Relaxed structures from a DFT study of these cases:
- the sublimation Ga2(C5H8N3)2(Me)4(s) → Ga2(C5H8N3)2(Me)4(g) (C5H8N3 has SMILES C1CN2CC[N-]C2=N1); molecular crystal, 2 formula units per primitive cell, hypothetical packing copied from the Al analogue, an ordered model of a disordered crystal
- the sublimation 1/2 Ga2(C5H8N3)2(Me)4(s) → GaC7H14N3(g) (C5H8N3 has SMILES C1CN2CC[N-]C2=N1); molecular crystal, 2 formula units per primitive cell, hypothetical packing copied from the Al analogue, an ordered model of a disordered crystal
- solid Ga2(C5H8N3)2(Me)4 (C5H8N3 has SMILES C1CN2CC[N-]C2=N1); molecular crystal, 2 formula units per primitive cell, hypothetical packing copied from the Al analogue, an ordered model of a disordered crystal
- gaseous Ga2(C5H8N3)2(Me)4 (C5H8N3 has SMILES C1CN2CC[N-]C2=N1); 2 formula units per primitive cell, hypothetical packing copied from the Al analogue, an ordered model of a disordered crystal
- gaseous GaC7H14N3, the monomer of Ga2(C5H8N3)2(Me)4 (C5H8N3 has SMILES C1CN2CC[N-]C2=N1); 2 formula units per primitive cell, hypothetical packing copied from the Al analogue, an ordered model of a disordered crystal

They can include metastable forms, forms that only their symmetry keeps from distorting, and reference structures, such as a clean host or a free molecule. Many lattices were held, and may come from another functional.

The crystal (GaC7H14N3), relaxed in rev-vdW-DF2 with the lattice free:
{"group": "P-1", "cell": {"a": 8.392, "b": 10.055, "c": 12.281, "alpha": 99.98, "beta": 104.41, "gamma": 114.12}, "sites": [["C", "2i", 0.0579, 0.9159, 0.3524], ["C", "2i", 0.0963, 0.7612, 0.4578], ["C", "2i", 0.1682, 0.8294, 0.8388], ["C", "2i", 0.1789, 0.1494, 0.3277], ["C", "2i", 0.2029, 0.555, 0.2105], ["C", "2i", 0.2247, 0.1687, 0.0016], ["C", "2i", 0.2477, 0.4829, 0.9024], ["C", "2i", 0.249, 0.8014, 0.1548], ["C", "2i", 0.2536, 0.9262, 0.5249], ["C", "2i", 0.2976, 0.5557, 0.6473], ["C", "2i", 0.3008, 0.159, 0.4483], ["C", "2i", 0.3616, 0.5191, 0.2627], ["C", "2i", 0.4389, 0.9306, 0.1679], ["C", "2i", 0.4821, 0.7391, 0.2178], ["Ga", "2i", 0.2038, 0.0405, 0.8509], ["Ga", "2i", 0.2646, 0.415, 0.746], ["H", "2i", 0.0257, 0.7071, 0.5147], ["H", "2i", 0.0463, 0.7638, 0.8616], ["H", "2i", 0.0869, 0.1533, 0.0016], ["H", "2i", 0.1023, 0.5323, 0.2565], ["H", "2i", 0.1258, 0.4894, 0.1151], ["H", "2i", 0.141, 0.2422, 0.3337], ["H", "2i", 0.1414, 0.3905, 0.9209], ["H", "2i", 0.1462, 0.7659, 0.7489], ["H", "2i", 0.1518, 0.6885, 0.4207], ["H", "2i", 0.1627, 0.8437, 0.1878], ["H", "2i", 0.1692, 0.7278, 0.0613], ["H", "2i", 0.173, 0.5716, 0.6189], ["H", "2i", 0.2114, 0.5767, 0.9038], ["H", "2i", 0.2234, 0.9817, 0.5976], ["H", "2i", 0.2518, 0.155, 0.2635], ["H", "2i", 0.2659, 0.2069, 0.5219], ["H", "2i", 0.2828, 0.1318, 0.0744], ["H", "2i", 0.29, 0.8301, 0.8997], ["H", "2i", 0.3177, 0.2911, 0.02], ["H", "2i", 0.3215, 0.5125, 0.5671], ["H", "2i", 0.3275, 0.4005, 0.2198], ["H", "2i", 0.3823, 0.5278, 0.9745], ["H", "2i", 0.392, 0.9335, 0.5608], ["H", "2i", 0.3937, 0.537, 0.3589], ["H", "2i", 0.4171, 0.6699, 0.6989], ["H", "2i", 0.4331, 0.97, 0.0897], ["H", "2i", 0.4514, 0.2261, 0.4665], ["H", "2i", 0.4884, 0.031, 0.2456], ["N", "2i", 0.0099, 0.9975, 0.2888], ["N", "2i", 0.0356, 0.2228, 0.6386], ["N", "2i", 0.2422, 0.9963, 0.4306], ["N", "2i", 0.3108, 0.7178, 0.2263], ["N", "2i", 0.4346, 0.1388, 0.815], ["N", "2i", 0.4769, 0.3701, 0.7593]]}

A free molecule (14 C, 2 Ga, 28 H and 6 N atoms), relaxed in rev-vdW-DF2:
50
pbc="F F F"
H -4.435 0.246 2.276
H -3.365 1.659 2.588
H 1.735 -3.972 -2.291
H 0.321 -2.939 -2.706
H -3.374 2.806 0.328
H -4.425 1.707 -0.639
H 1.45 -0.965 -3.819
H 3.19 -1.417 -3.7
H -2.033 -0.073 3.666
H -2.614 -1.332 2.544
H -0.305 -3.545 -0.43
H 1.396 -3.671 0.09
H -2.032 2.639 -1.718
H -2.565 0.961 -2.015
H 3.653 0.354 -2.103
H 2.377 1.168 -3.053
H 2.591 0.211 1.68
H 2.769 -1.174 2.79
H 1.893 0.283 3.315
H -0.545 -2.702 3.682
H 0.517 -3.655 2.631
H -1.147 -3.288 2.112
H 0.924 3.721 1.095
H 2.368 2.682 1.163
H 0.849 2.141 1.919
H 0.247 2.501 -3.173
H 1.634 3.422 -2.536
H -0.01 3.908 -2.111
C -1.686 0.609 0.645
C 1.435 -1.028 -1.029
N -3.077 0.736 0.701
N 2.007 -1.876 -1.983
N -1.169 0.003 1.71
N 0.68 -1.668 -0.141
N -1.149 1.174 -0.433
N 1.705 0.257 -1.24
C -3.428 0.656 2.114
C 1.173 -3.072 -2.005
C -3.425 1.828 -0.2
C 2.324 -1.042 -3.136
C -2.307 -0.273 2.62
C 0.692 -3.096 -0.541
C -2.286 1.689 -1.23
C 2.595 0.297 -2.422
C 2.084 -0.378 2.457
C -0.265 -2.878 2.631
C 1.273 2.676 1.059
C 0.634 3.032 -2.288
Ga 0.423 -1.213 1.788
Ga 0.7 1.888 -0.661

A free molecule (7 C, 1 Ga, 14 H and 3 N atoms), relaxed in rev-vdW-DF2:
25
pbc="F F F"
H 1.713 -1.46 -2.503
H 0.782 -2.949 -2.898
H 1.399 -2.638 -1.233
H -3.174 -1.615 -1.415
H -2.639 -2.084 -3.051
H -2.854 -0.362 -2.631
H 3.266 -0.032 1.946
H 3.248 1.401 0.889
H 1.204 0.637 3.077
H 1.837 2.274 2.678
H -2.489 0.43 0.322
H -1.7 1.837 -0.448
H -1.351 2.425 1.872
H -1.2 0.704 2.376
N 1.865 -0.119 0.338
C 0.684 0.404 0.355
N -0.473 0.09 -0.318
N 0.453 1.452 1.269
Ga -0.653 -1.223 -1.644
C 0.969 -2.182 -2.135
C -2.515 -1.339 -2.254
C 2.609 0.634 1.368
C 1.525 1.31 2.252
C -1.535 0.968 0.216
C -0.97 1.438 1.572

A free molecule (7 C, 1 Ga, 14 H and 3 N atoms), relaxed in rev-vdW-DF2:
25
pbc="F F F"
H -2.314 2.569 -2.243
H -0.879 3.256 -1.427
H -2.465 3.247 -0.602
H -1.843 -1.413 0.414
H -3.044 -0.99 -0.837
H -3.195 -0.313 0.801
H 0.444 -1.68 -2.351
H 1.932 -0.719 -2.521
H 1.055 -2.477 -0.152
H 2.72 -2.154 -0.736
H -0.039 0.484 2.883
H 1.464 1.382 2.56
H 2.426 -0.837 2.447
H 0.856 -1.585 2.007
N 0.44 0.185 -1.302
C 0.869 0.323 -0.054
N 0.242 1.073 0.845
N 1.815 -0.577 0.406
Ga -1.363 0.935 -0.512
C -1.803 2.683 -1.276
C -2.474 -0.602 0.021
C 1.133 -1.011 -1.816
C 1.738 -1.697 -0.548
C 0.768 0.628 2.149
C 1.517 -0.709 1.843
